Relaxed crystal structures

Mg3MoN4 (P-43m), relaxed in r2SCAN:
{"group": "P-43m", "cell": {"a": 4.679}, "sites": [["Mo", "1a", 0, 0, 0], ["Mg", "3c", 0, 0.5, 0.5], ["N", "4e", 0.2302, 0.2302, 0.2302]]}

Mg2GaAsN4 (I-4), relaxed in r2SCAN:
{"group": "I-4", "cell": {"a": 4.674, "c": 8.631}, "sites": [["Mg", "2a", 0, 0, 0], ["Mg", "2c", 0, 0.5, 0.25], ["As", "2b", 0, 0, 0.5], ["Ga", "2d", 0, 0.5, 0.75], ["N", "8g", 0.2872, 0.2654, 0.1199]]}

MgGeN2 (P41212), relaxed in r2SCAN:
{"group": "P4_12_12", "cell": {"a": 5.404, "c": 6.634}, "sites": [["Ge", "4a", 0.1827, 0.1827, 0], ["Mg", "4a", 0.8162, 0.8162, 0], ["N", "8b", 0.3364, 0.2939, 0.7694]]}

MgGeN2 (Pca21), relaxed in r2SCAN:
{"group": "Pca2_1", "cell": {"a": 5.45, "b": 6.611, "c": 10.418}, "sites": [["Mg", "4a", 0.2364, 0.8737, 0], ["Mg", "4a", 0.6054, 0.3751, 0.2522], ["Ge", "4a", 0.2384, 0.376, 0.0028], ["Ge", "4a", 0.6113, 0.8745, 0.2528], ["N", "4a", 0.2825, 0.8933, 0.2012], ["N", "4a", 0.2515, 0.3564, 0.1813], ["N", "4a", 0.6237, 0.8553, 0.4317], ["N", "4a", 0.5876, 0.3955, 0.4503]]}
